Relaxed point defects in In3GaN4 (P63mc)

Each is one defect in a periodic cell, named by the atoms that it adds and removes. Nearby atoms may have rearranged, and its site needn't be the most stable one. Unless it was free, the lattice is the bulk crystal's, which may come from another functional.

One interstitial N atom (Ga12In36N49, charge -3), loosely relaxed in r2SCAN+rVV10:
97
Lattice="0 0 -11.1513 0 -11.9294 0 -10.3312 -5.9647 0" pbc="T T T"
In 0 -9.918 -11.102
In -8.59 -6.969 -11.104
In -1.741 -1.005 -11.103
N -6.881 -14.034 -10.562
N -8.712 -10.883 -10.563
N -5.068 -10.872 -10.564
N -3.449 -8.07 -10.562
N -5.261 -4.907 -10.564
N -1.618 -4.918 -10.563
N -1.837 -10.869 -10.443
N -8.494 -4.903 -10.443
N 0 -2.122 -10.446
N -3.455 -13.922 -10.277
N -6.877 -7.958 -10.277
N 0 -7.939 -10.277
In -6.853 -13.928 -8.401
In -8.629 -10.961 -8.403
In -5.176 -10.903 -8.404
In -3.476 -7.963 -8.402
In -1.699 -4.996 -8.402
In -5.152 -4.939 -8.403
In -1.772 -10.906 -8.251
In -10.33 -8.015 -8.256
Ga 0 -7.986 -8.338
Ga -6.917 -7.935 -8.337
In -8.557 -4.941 -8.253
Ga -3.413 -1.969 -8.337
N -10.33 -15.796 -7.666
N -8.698 -13.019 -7.744
N -5.04 -12.957 -7.743
N -6.922 -9.816 -7.743
N -1.631 -7.053 -7.744
N -8.515 -7.016 -7.664
N -5.29 -6.992 -7.745
N -3.407 -3.851 -7.743
N -1.814 -1.051 -7.665
N -10.329 -10.042 -7.585
N -3.529 -9.895 -7.583
N -6.8 -3.932 -7.582
In -8.613 -13.055 -5.571
In -5.051 -12.863 -5.571
Ga -10.329 -10.142 -5.64
In -6.997 -9.87 -5.571
Ga -3.617 -9.842 -5.639
In -1.716 -7.089 -5.571
In -5.28 -6.898 -5.572
Ga -6.713 -3.879 -5.638
In -3.332 -3.905 -5.57
In -10.33 -16.031 -5.434
In -8.721 -6.897 -5.43
In -1.607 -0.932 -5.431
N -8.24 -16.684 -5.063
N -2.09 -10.717 -5.066
N -10.329 -8.386 -5.057
N -6.778 -13.971 -4.967
N -8.708 -11.005 -4.966
N -5.176 -10.813 -4.966
N -3.553 -8.005 -4.967
N -1.621 -5.038 -4.967
N -5.154 -4.849 -4.966
N -3.383 -13.881 -4.719
N 0 -8.02 -4.719
N -6.946 -7.917 -4.718
N 0 -0.002 -4.042
In -8.676 -16.936 -2.889
In -1.654 -10.971 -2.891
In 0.001 -1.913 -2.888
In -6.904 -13.979 -2.809
Ga -3.451 -13.92 -2.773
In -8.651 -10.892 -2.809
In -5.106 -10.919 -2.807
Ga -6.879 -7.956 -2.773
In -3.427 -8.014 -2.809
Ga 0.001 -7.943 -2.774
In -5.224 -4.955 -2.807
In -1.678 -4.926 -2.809
N -8.706 -12.959 -2.18
N -5.089 -12.993 -2.18
N -6.867 -9.838 -2.179
N -5.241 -7.028 -2.178
N -1.623 -6.993 -2.181
N -3.463 -3.873 -2.18
N 0.001 -9.733 -2.059
N -8.43 -7.063 -2.06
N -1.9 -1.098 -2.06
N -3.391 -9.973 -1.962
N -10.33 -9.884 -1.962
N -6.937 -4.008 -1.961
In -8.646 -12.956 -0.028
In -5.12 -12.941 -0.028
Ga -3.419 -9.955 -0.024
Ga -10.33 -9.915 -0.025
In -6.895 -9.891 -0.027
In -5.21 -6.977 -0.027
In -1.684 -6.991 -0.029
Ga -6.91 -3.991 -0.023
In -3.434 -3.926 -0.028

One interstitial N atom (Ga12In36N49, charge +2, atomic moments summing to 0.7 μB), loosely relaxed in r2SCAN+rVV10:
97
Lattice="0 0 -11.1513 0 -11.9294 0 -10.3312 -5.9647 0" pbc="T T T"
In -10.28 -15.859 -11.074
In -6.882 -9.908 -11.136
Ga -3.469 -9.929 -11.092
In -5.188 -6.979 -11.138
In -1.737 -1.054 -11.078
N -6.874 -14.047 -10.519
N -8.702 -10.885 -10.523
N -5.064 -10.889 -10.509
N -1.815 -10.877 -10.517
N -10.299 -8.098 -10.544
N -3.433 -8.067 -10.507
N -8.466 -4.928 -10.535
N -5.251 -4.914 -10.523
N -1.603 -4.919 -10.519
N -10.315 -13.896 -10.306
N -6.874 -7.958 -10.294
N -3.454 -2.01 -10.314
In -6.875 -13.965 -8.36
Ga -10.314 -13.885 -8.384
In -8.622 -10.938 -8.37
In -5.146 -10.943 -8.366
In -10.259 -8.029 -8.407
Ga -6.863 -7.966 -8.363
In -3.429 -7.977 -8.363
In -8.511 -5 -8.398
In -5.167 -4.96 -8.369
In -1.678 -4.962 -8.361
Ga -3.465 -2.02 -8.392
In -1.733 -10.929 -8.322
N -10.28 -15.785 -7.789
N -1.802 -1.103 -7.814
N -8.696 -12.998 -7.715
N -5.043 -12.999 -7.731
N -6.879 -9.83 -7.728
N -8.482 -7.037 -7.723
N -5.256 -7.025 -7.725
N -1.6 -7.033 -7.73
N -3.423 -3.864 -7.718
N -10.313 -9.959 -7.508
N -3.447 -9.949 -7.505
N -6.862 -3.99 -7.508
In -9.881 -15.698 -5.723
In -1.69 -1.462 -5.75
In -8.58 -12.9 -5.555
In -5.115 -12.943 -5.58
Ga -10.294 -10.026 -5.574
In -6.948 -9.894 -5.575
Ga -3.772 -9.774 -5.649
In -8.563 -6.988 -5.566
In -1.679 -7.006 -5.579
In -5.229 -6.936 -5.573
Ga -6.786 -3.974 -5.573
In -3.441 -4.007 -5.557
N -1.309 -11.153 -5.334
N -6.857 -14.046 -4.947
N -8.702 -10.892 -4.907
N -5.137 -10.881 -4.931
N -10.258 -8.157 -4.921
N -3.472 -8.034 -4.934
N -8.371 -4.94 -4.912
N -5.235 -4.914 -4.909
N -1.598 -4.94 -4.948
N -10.302 -13.922 -4.728
N -6.877 -7.957 -4.721
N -3.422 -2 -4.735
N -2.171 -10.643 -4.649
In -6.868 -13.959 -2.782
Ga -10.315 -13.922 -2.778
In -5.149 -10.92 -2.758
In -10.317 -8.001 -2.756
Ga -6.876 -7.958 -2.784
In -3.448 -7.981 -2.76
In -8.551 -4.964 -2.75
In -1.678 -4.97 -2.783
Ga -3.428 -1.99 -2.784
In -8.624 -10.926 -2.746
In -5.173 -4.959 -2.746
In -1.731 -10.914 -2.373
N -8.698 -13 -2.163
N -5.039 -12.988 -2.172
N -8.494 -7.03 -2.166
N -1.605 -7.041 -2.17
N -3.418 -3.855 -2.166
N -10.289 -15.779 -2.121
N -6.884 -9.816 -2.145
N -5.269 -7.024 -2.148
N -1.813 -1.075 -2.129
N -10.326 -9.958 -1.939
N -3.49 -9.919 -1.883
N -6.865 -3.975 -1.934
In -8.612 -12.945 -0.003
In -5.132 -12.95 -0.006
Ga -10.319 -9.969 -0.008
In -8.553 -6.992 -0.012
In -1.683 -6.979 -0.002
Ga -6.856 -3.976 -0.004
In -3.424 -3.961 -0.006

One interstitial N atom (Ga12In36N49, charge -2, atomic moments summing to 0.8 μB), loosely relaxed in r2SCAN+rVV10:
97
Lattice="0 0 -11.1513 0 -11.9294 0 -10.3312 -5.9647 0" pbc="T T T"
In -1.747 -12.934 -11.111
In -0.002 -9.909 -11.099
In -8.597 -6.964 -11.141
N -6.883 -14.034 -10.55
N -8.714 -10.88 -10.557
N -5.264 -4.906 -10.555
N -1.618 -4.915 -10.555
N -5.069 -10.869 -10.547
N -1.84 -10.866 -10.458
N -3.451 -8.068 -10.545
N -8.495 -4.904 -10.47
N 0 -2.115 -10.474
N -3.454 -13.919 -10.281
N -6.892 -7.948 -10.3
N -0.002 -7.937 -10.275
In -6.858 -13.941 -8.389
In -8.626 -10.958 -8.397
In -5.159 -10.91 -8.385
In -3.462 -7.977 -8.384
Ga -6.908 -7.941 -8.359
In -1.693 -4.99 -8.394
In -5.156 -4.947 -8.394
Ga -10.328 -13.944 -8.337
In -1.763 -10.913 -8.277
In -10.325 -8.018 -8.294
In -8.554 -4.947 -8.29
Ga -3.42 -1.977 -8.343
N -10.323 -15.8 -7.682
N -8.697 -13.016 -7.739
N -5.042 -12.968 -7.738
N -6.908 -9.817 -7.749
N -8.51 -7.02 -7.697
N -5.283 -7.006 -7.748
N -1.625 -7.049 -7.736
N -3.41 -3.855 -7.743
N -1.811 -1.059 -7.687
N -10.323 -10.026 -7.573
N -6.814 -3.95 -7.562
N -3.5 -9.914 -7.544
In -8.61 -13.037 -5.57
In -5.068 -12.892 -5.568
Ga -10.312 -10.114 -5.63
In -6.968 -9.885 -5.578
Ga -3.588 -9.869 -5.606
In -1.703 -7.065 -5.566
In -5.252 -6.925 -5.578
Ga -6.724 -3.918 -5.621
In -3.344 -3.921 -5.573
In -10.313 -15.995 -5.472
In -8.68 -6.924 -5.494
In -1.636 -0.972 -5.481
N -6.797 -14.005 -4.96
N -8.696 -10.988 -4.962
N -5.149 -10.837 -4.956
N -2.035 -10.766 -5.029
N -10.31 -8.336 -5.049
N -3.521 -8.031 -4.956
N -1.605 -5.012 -4.961
N -5.157 -4.876 -4.96
N -8.267 -4.807 -5.04
N -10.325 -13.978 -4.716
N -6.928 -7.93 -4.735
N -3.391 -1.966 -4.721
N -0.059 -11.871 -4.089
In -8.667 -16.892 -2.867
In -0.025 -1.929 -2.881
In -6.903 -13.965 -2.799
Ga -3.456 -13.917 -2.776
In -8.655 -10.889 -2.801
In -5.124 -10.914 -2.795
In -1.695 -10.939 -2.829
In -3.438 -7.996 -2.795
Ga -6.891 -7.947 -2.792
Ga -0.003 -7.936 -2.771
In -5.221 -4.95 -2.8
In -1.685 -4.926 -2.8
N -8.712 -12.957 -2.173
N -5.086 -12.985 -2.174
N -6.88 -9.821 -2.177
N -5.262 -7.022 -2.176
N -1.627 -6.993 -2.174
N -3.463 -3.864 -2.173
N -1.897 -13.008 -2.08
N -0.009 -9.736 -2.065
N -8.468 -7.034 -2.124
N -6.93 -15.924 -1.957
N -0.004 -3.92 -1.959
N -3.419 -9.953 -1.949
Ga -6.903 -15.914 -0.02
In -8.646 -12.953 -0.018
In -5.125 -12.938 -0.017
In -6.895 -9.893 -0.021
Ga -3.432 -9.947 -0.012
In -5.208 -6.974 -0.02
In -1.687 -6.987 -0.017
Ga -0.001 -3.955 -0.021
In -3.437 -3.928 -0.018

One interstitial Ga atom (Ga13In36N48, charge +3), loosely relaxed in r2SCAN+rVV10:
97
Lattice="0 0 -11.1513 0 -11.9294 0 -10.3312 -5.9647 0" pbc="T T T"
In -1.758 -12.931 -11.135
Ga -10.33 -9.896 -11.141
In -6.826 -9.864 -11.079
In 0 -9.938 -11.102
In -8.573 -6.965 -11.136
In -5.204 -6.943 -11.149
In -3.504 -3.899 -11.08
N -6.893 -14.01 -10.584
N -8.702 -10.843 -10.581
N -3.439 -8.047 -10.582
N -1.629 -4.877 -10.581
N -8.497 -16.829 -10.516
N -5.03 -10.854 -10.502
N -1.834 -10.866 -10.517
N -5.301 -4.89 -10.502
N 0 -2.085 -10.526
N -0.001 -7.944 -10.365
N -3.452 -13.884 -10.276
N -6.881 -7.919 -10.276
In -8.571 -16.871 -8.359
In -6.845 -13.969 -8.434
In -8.635 -10.895 -8.413
In -1.759 -10.907 -8.36
In -3.487 -8.004 -8.433
Ga -0.001 -7.95 -8.431
In -1.695 -4.93 -8.413
In 0 -1.985 -8.371
Ga -3.434 -13.901 -8.342
In -5.135 -10.924 -8.341
Ga -6.898 -7.936 -8.342
In -5.194 -4.96 -8.341
N -8.698 -12.98 -7.849
N -1.632 -7.015 -7.848
N -5.059 -12.99 -7.729
N -1.824 -12.969 -7.724
N -6.907 -9.825 -7.706
N 0.001 -9.786 -7.74
N -8.507 -7.004 -7.724
N -5.272 -7.026 -7.729
N -3.423 -3.861 -7.705
N 0.001 -3.964 -7.558
N -6.882 -15.892 -7.519
N -3.447 -9.927 -7.519
In -8.482 -13.059 -5.761
In -1.851 -7.091 -5.759
Ga -10.33 -9.833 -5.661
In -5.099 -12.956 -5.578
In -1.753 -12.912 -5.577
Ga -3.467 -9.955 -5.59
In -6.884 -9.919 -5.556
In 0 -9.919 -5.593
In -5.234 -6.992 -5.578
In -8.58 -6.946 -5.576
Ga -6.862 -3.992 -5.59
In -3.447 -3.955 -5.555
N -0.001 -2.082 -4.953
N -8.506 -16.802 -4.944
N -6.835 -14.068 -4.94
N -8.844 -10.977 -4.865
N -5.074 -10.894 -4.943
N -1.826 -10.838 -4.943
N -3.497 -8.103 -4.94
N -1.484 -5.013 -4.863
N -5.258 -4.931 -4.942
N -6.922 -7.975 -4.719
N -0.002 -7.846 -4.734
N -3.411 -2.01 -4.719
Ga -10.327 -12.013 -4.021
In -6.898 -13.913 -2.79
Ga -3.473 -13.861 -2.784
In -5.082 -10.891 -2.784
In -1.773 -10.942 -2.783
Ga -6.858 -7.895 -2.783
In -3.434 -7.949 -2.788
In -8.557 -4.975 -2.784
In -5.247 -4.927 -2.783
In 0 -1.974 -2.791
Ga -0.004 -8.142 -2.673
In -8.486 -10.747 -2.579
In -1.841 -4.784 -2.579
N -8.797 -12.916 -2.263
N -1.539 -6.954 -2.256
N -1.839 -12.989 -2.151
N -5.082 -12.942 -2.163
N -8.491 -7.022 -2.152
N -5.249 -6.978 -2.162
N 0 -9.912 -2.128
N -6.762 -9.733 -2.102
N -3.565 -3.769 -2.103
N -10.329 -9.904 -1.955
N -6.92 -15.86 -1.948
N -3.409 -9.897 -1.947
Ga -6.901 -15.891 -0.011
In -8.645 -12.918 -0.019
In -5.128 -12.906 0.001
Ga -3.428 -9.926 -0.011
In -1.688 -6.953 -0.016

One interstitial Ga atom (Ga13In36N48, charge +1), relaxed in r2SCAN+rVV10:
97
Lattice="0 0 -11.1513 0 -11.9294 0 -10.3312 -5.9647 0" pbc="T T T"
Ga -6.871 -15.888 -11.134
In -1.785 -12.949 -11.101
Ga -3.458 -9.924 -11.136
In 0 -9.86 -11.1
In -8.547 -6.984 -11.102
Ga 0.001 -3.982 -11.136
N -8.5 -16.826 -10.552
N -1.831 -10.862 -10.551
N 0 -2.101 -10.552
N -6.899 -14.029 -10.515
N -8.708 -10.853 -10.515
N -5.056 -10.874 -10.514
N -3.431 -8.064 -10.515
N -5.275 -4.91 -10.514
N -1.622 -4.888 -10.514
N -3.486 -13.93 -10.31
N -6.846 -7.965 -10.311
N 0 -7.895 -10.312
In -8.569 -16.866 -8.401
In -6.904 -13.941 -8.357
Ga -3.497 -13.937 -8.395
In -8.628 -10.893 -8.356
In -5.129 -10.922 -8.357
In -1.761 -10.902 -8.401
Ga -6.834 -7.972 -8.396
In -3.426 -7.976 -8.357
Ga 0 -7.882 -8.396
In -5.2 -4.958 -8.357
In -1.701 -4.927 -8.356
In 0 -2.021 -8.402
N -1.851 -12.988 -7.841
N 0.001 -9.782 -7.84
N -8.479 -7.023 -7.841
N -8.716 -12.957 -7.724
N -5.075 -12.983 -7.723
N -6.871 -9.815 -7.721
N -5.255 -7.02 -7.723
N -1.614 -6.991 -7.724
N -3.458 -3.85 -7.721
N -6.899 -15.905 -7.518
N -10.329 -9.911 -7.517
N -3.43 -9.939 -7.518
In -1.936 -13.042 -5.739
In 0.001 -9.687 -5.737
In -8.391 -7.077 -5.741
Ga -6.916 -15.918 -5.588
In -5.188 -12.961 -5.567
In -8.633 -12.877 -5.567
Ga -3.413 -9.953 -5.588
Ga -10.33 -9.899 -5.587
In -6.835 -9.934 -5.565
In -5.14 -6.998 -5.567
In -1.695 -6.913 -5.568
In -3.493 -3.969 -5.565
N -8.613 -16.898 -4.974
N -1.715 -10.934 -4.972
N -10.33 -7.938 -4.978
N -6.934 -14.062 -4.944
N -5.008 -10.898 -4.943
N -8.713 -10.812 -4.947
N -3.394 -8.098 -4.943
N -5.32 -4.935 -4.944
N -1.616 -4.849 -4.947
N -3.506 -13.947 -4.715
N -10.33 -13.839 -4.713
N -6.823 -7.984 -4.715
Ga -10.326 -17.89 -4.253
In -6.902 -13.936 -2.782
Ga -3.475 -13.928 -2.767
In -8.625 -10.898 -2.784
In -5.133 -10.927 -2.782
Ga -6.856 -7.963 -2.768
In -3.428 -7.971 -2.781
Ga 0 -7.908 -2.765
In -5.197 -4.963 -2.782
In -1.705 -4.933 -2.784
In -8.558 -16.86 -2.621
In -1.771 -10.897 -2.624
In -0.001 -2.032 -2.619
N -8.707 -12.952 -2.162
N -5.081 -12.982 -2.163
N -6.87 -9.827 -2.165
N -5.25 -7.018 -2.163
N -1.623 -6.987 -2.162
N -3.461 -3.863 -2.165
N -1.894 -13.009 -2.104
N 0.001 -9.739 -2.102
N -8.438 -7.044 -2.106
N -6.856 -15.88 -1.926
N -3.472 -9.915 -1.926
N 0.001 -3.998 -1.927
In -8.632 -12.914 -0.003
In -5.154 -12.933 -0.003
In -6.876 -9.909 -0.003
In -5.177 -6.969 -0.003
In -1.699 -6.948 -0.003
In -3.454 -3.945 -0.003

One interstitial Ga atom (Ga13In36N48, charge +2, atomic moments summing to 0.8 μB), loosely relaxed in r2SCAN+rVV10:
97
Lattice="0 0 -11.1513 0 -11.9294 0 -10.3312 -5.9647 0" pbc="T T T"
Ga -6.864 -15.884 -11.13
In -10.33 -15.828 -11.115
In -8.63 -12.914 -11.145
In -5.155 -12.931 -11.148
In -1.781 -12.948 -11.115
Ga -10.33 -9.956 -11.13
In -6.876 -9.912 -11.146
Ga -3.464 -9.92 -11.13
In -8.55 -6.983 -11.116
In -5.175 -6.967 -11.147
In -1.7 -6.948 -11.146
In -3.453 -3.947 -11.146
N -8.499 -16.826 -10.569
N -1.83 -10.862 -10.568
N 0 -2.103 -10.569
N -6.898 -14.029 -10.506
N -8.708 -10.855 -10.505
N -5.055 -10.873 -10.505
N -3.432 -8.064 -10.507
N -5.275 -4.909 -10.505
N -1.622 -4.889 -10.505
N -3.479 -13.926 -10.32
N -6.853 -7.961 -10.321
N 0 -7.904 -10.319
In -8.57 -16.866 -8.419
Ga -3.498 -13.937 -8.404
In -1.76 -10.903 -8.419
Ga -6.833 -7.972 -8.404
Ga 0 -7.882 -8.402
In 0.001 -2.023 -8.419
In -6.906 -13.943 -8.349
In -8.628 -10.891 -8.347
In -5.126 -10.923 -8.348
In -3.424 -7.979 -8.349
In -5.203 -4.959 -8.348
In -1.701 -4.925 -8.347
N -1.848 -12.987 -7.854
N 0 -9.785 -7.85
N -8.482 -7.022 -7.854
N -8.719 -12.957 -7.722
N -5.074 -12.988 -7.722
N -6.868 -9.812 -7.72
N -5.256 -7.023 -7.721
N -1.612 -6.992 -7.722
N -3.461 -3.848 -7.72
N -6.913 -15.913 -7.502
N -10.329 -9.899 -7.501
N -3.415 -9.948 -7.502
In -1.957 -13.053 -5.763
In 0.001 -9.662 -5.759
In -8.373 -7.088 -5.763
Ga -6.92 -15.919 -5.576
In -5.195 -12.966 -5.568
In -8.636 -12.867 -5.568
Ga -3.409 -9.954 -5.576
Ga -10.33 -9.898 -5.575
In -6.828 -9.933 -5.566
In -5.135 -7.002 -5.567
In -1.694 -6.902 -5.568
In -3.501 -3.968 -5.566
N -8.658 -16.922 -4.955
N -1.671 -10.958 -4.953
N 0 -1.926 -4.958
N -6.945 -14.064 -4.937
N -5.002 -10.903 -4.938
N -8.71 -10.801 -4.939
N -3.385 -8.1 -4.937
N -5.327 -4.939 -4.938
N -1.619 -4.836 -4.939
N -3.511 -13.948 -4.716
N -6.819 -7.983 -4.716
N 0 -7.866 -4.715
Ga -10.329 -17.89 -4.304
In -6.895 -13.93 -2.774
Ga -3.469 -13.922 -2.773
In -8.622 -10.91 -2.776
In -5.144 -10.922 -2.776
Ga -6.862 -7.957 -2.774
In -3.436 -7.966 -2.774
Ga 0 -7.915 -2.772
In -5.186 -4.958 -2.776
In -1.707 -4.945 -2.776
In -8.537 -16.849 -2.613
In -1.792 -10.886 -2.614
In 0 -2.06 -2.612
N -8.709 -12.965 -2.157
N -5.071 -12.977 -2.159
N -6.879 -9.819 -2.158
N -5.259 -7.013 -2.159
N -1.621 -7.001 -2.157
N -3.451 -3.855 -2.158
N -1.866 -12.998 -2.135
N 0.001 -9.767 -2.134
N -8.465 -7.032 -2.136
N -6.842 -15.873 -1.921
N -10.33 -9.983 -1.922
N -3.486 -9.909 -1.921

One interstitial In atom (Ga12In37N48, charge +3), loosely relaxed in r2SCAN+rVV10:
97
Lattice="0 0 -11.1513 0 -11.9294 0 -10.3312 -5.9647 0" pbc="T T T"
In -1.758 -12.938 -11.143
In 0 -9.948 -11.087
In -8.573 -6.973 -11.145
In -6.798 -9.853 -11.027
In -3.536 -3.886 -11.024
N -6.888 -14.02 -10.577
N -8.69 -10.848 -10.614
N -3.444 -8.054 -10.576
N -1.643 -4.882 -10.618
N 0 -2.121 -10.572
N -5.012 -10.862 -10.488
N -1.83 -10.879 -10.515
N -8.501 -4.914 -10.515
N -5.319 -4.898 -10.487
N 0.001 -7.947 -10.362
N -3.457 -13.862 -10.274
N -6.876 -7.899 -10.275
In -6.853 -13.963 -8.421
In -8.633 -10.9 -8.425
In -1.756 -10.915 -8.359
In -3.479 -7.998 -8.42
Ga 0.001 -7.952 -8.423
In -8.573 -4.95 -8.359
In -1.697 -4.933 -8.427
In 0 -1.999 -8.399
Ga -3.441 -13.892 -8.344
In -5.12 -10.925 -8.33
Ga -6.891 -7.928 -8.346
In -5.209 -4.961 -8.329
N -8.703 -12.976 -7.838
N 0.001 -9.794 -7.754
N -1.628 -7.01 -7.841
N -5.065 -12.987 -7.723
N -6.9 -9.82 -7.742
N -8.514 -7.014 -7.739
N -5.267 -7.024 -7.723
N -3.43 -3.855 -7.741
N -1.816 -1.05 -7.738
N 0.001 -3.974 -7.572
N -6.895 -15.887 -7.52
N -3.434 -9.923 -7.52
In -8.515 -13.023 -5.735
In -1.817 -7.058 -5.738
Ga 0 -3.864 -5.672
In -5.119 -12.947 -5.573
In -1.756 -12.922 -5.59
In -6.881 -9.904 -5.587
Ga -3.451 -9.948 -5.594
In 0 -9.921 -5.606
In -8.577 -6.956 -5.59
In -5.212 -6.984 -5.574
Ga -6.879 -3.983 -5.594
In -3.448 -3.94 -5.584
N -8.508 -16.819 -4.953
N -5.067 -10.877 -4.958
N -1.823 -10.856 -4.952
N -5.264 -4.913 -4.958
N 0 -2.076 -4.964
N -6.856 -14.059 -4.944
N -8.749 -10.913 -4.885
N -3.475 -8.094 -4.944
N -1.581 -4.949 -4.884
N -6.906 -7.962 -4.725
N -0.001 -7.9 -4.731
N -3.426 -1.998 -4.725
In -0.002 -5.93 -3.714
In -6.898 -13.926 -2.796
Ga -3.498 -13.831 -2.795
In -1.764 -10.977 -2.798
In -5.042 -10.87 -2.804
In -3.432 -7.961 -2.796
Ga -6.833 -7.867 -2.795
In -8.566 -5.012 -2.799
In -5.286 -4.906 -2.805
In 0 -2.031 -2.811
Ga 0 -8.229 -2.701
In -8.302 -10.716 -2.542
In -2.027 -4.747 -2.526
N -8.776 -12.924 -2.237
N -5.104 -12.909 -2.17
N -8.498 -7.061 -2.16
N -1.555 -6.958 -2.235
N -5.227 -6.946 -2.17
N -1.832 -1.097 -2.159
N 0.001 -9.976 -2.105
N -10.328 -10.034 -2.05
N -6.654 -9.665 -2.044
N -3.678 -3.699 -2.041
N -6.958 -15.868 -1.946
N -3.371 -9.902 -1.945
Ga -6.911 -15.899 -0.008
In -8.637 -12.935 -0.015
In -5.135 -12.902 -0.003
Ga -10.329 -9.936 -0.042
Ga -3.42 -9.933 -0.007
In -1.694 -6.971 -0.013
In -5.198 -6.938 -0.003

N in place of one Ga atom (Ga11In36N49, charge +2), loosely relaxed in r2SCAN+rVV10:
96
Lattice="0 0 -11.1513 0 -11.9294 0 -10.3312 -5.9647 0" pbc="T T T"
In -10.309 -15.943 -11.148
In -5.196 -6.989 -11.148
In -3.439 -3.943 -11.149
In -1.707 -6.974 -10.939
N -6.864 -14.061 -10.537
N -8.722 -10.905 -10.535
N -5.058 -10.878 -10.538
N -1.812 -10.865 -10.533
N -3.447 -8.109 -10.495
N -8.479 -4.933 -10.542
N -5.257 -4.924 -10.51
N -1.597 -4.9 -10.496
N 0.001 -2.123 -10.537
N -3.44 -13.91 -10.314
N -6.897 -7.97 -10.314
N -10.099 -14.063 -9.881
N -9.784 -14.24 -8.57
In -6.777 -14.022 -8.407
Ga -3.452 -13.856 -8.377
In -8.741 -10.955 -8.403
In -5.151 -10.886 -8.378
In -1.776 -10.822 -8.402
Ga -6.948 -7.985 -8.377
In -8.47 -5.027 -8.412
In -0.039 -2.035 -8.378
In -3.525 -7.949 -8.321
In -5.152 -4.984 -8.339
In -1.774 -4.911 -8.321
N -10.158 -15.405 -7.925
N -8.977 -13.326 -7.925
N -1.813 -12.898 -7.762
N -6.963 -9.884 -7.761
N -1.824 -6.907 -7.753
N -5.088 -12.938 -7.738
N -8.563 -7.03 -7.738
N -5.38 -7.039 -7.706
N -3.491 -3.76 -7.706
N -3.451 -9.923 -7.507
N -6.879 -3.991 -7.529
N -0.028 -3.99 -7.508
In -10.319 -15.786 -5.584
In -8.713 -13.003 -5.583
In -5.145 -12.925 -5.569
In -1.75 -12.934 -5.589
In -6.9 -9.92 -5.588
Ga -3.45 -9.92 -5.564
In -8.602 -6.986 -5.568
In -1.763 -6.942 -5.648
Ga -6.882 -3.988 -5.588
Ga -0.029 -3.991 -5.566
In -5.206 -6.993 -5.542
In -3.443 -3.933 -5.541
N -8.534 -16.819 -4.999
N -6.926 -14.034 -5.003
N -8.727 -10.934 -5.017
N -5.064 -10.864 -4.959
N -1.786 -10.844 -5.014
N -0.015 -2.122 -4.96
N -3.455 -8.076 -4.894
N -5.283 -4.91 -4.949
N -1.629 -4.908 -4.895
N -3.45 -13.891 -4.74
N -6.917 -7.97 -4.739
N -0.081 -7.913 -4.702
In -6.889 -13.963 -2.812
Ga -3.441 -13.915 -2.803
In -8.641 -10.943 -2.818
In -5.136 -10.91 -2.797
In -1.736 -10.914 -2.816
Ga -6.892 -7.964 -2.802
Ga -0.021 -7.946 -2.756
In -8.58 -4.958 -2.809
In -5.182 -4.968 -2.784
In -0.013 -2.04 -2.797
In -3.415 -7.984 -2.732
In -1.691 -4.992 -2.733
N -5.072 -12.989 -2.191
N -1.825 -12.975 -2.176
N -6.903 -9.836 -2.177
N -8.513 -7.021 -2.192
N -5.274 -7.035 -2.156
N -3.44 -3.853 -2.157
N -10.319 -15.776 -2.134
N -8.72 -13.009 -2.137
N -10.313 -9.957 -1.953
N -3.43 -9.964 -1.952
N -1.582 -7.048 -1.985
N -6.886 -3.985 -1.962
In -8.574 -12.937 0
In -5.114 -12.933 -0.037
Ga -3.446 -9.951 -0.021
In -6.887 -9.919 -0.015
In -8.581 -7.012 -0.038
Ga -6.858 -4 -0.029
Ga 0 -3.982 -0.021
In -1.744 -1.018 -0.015
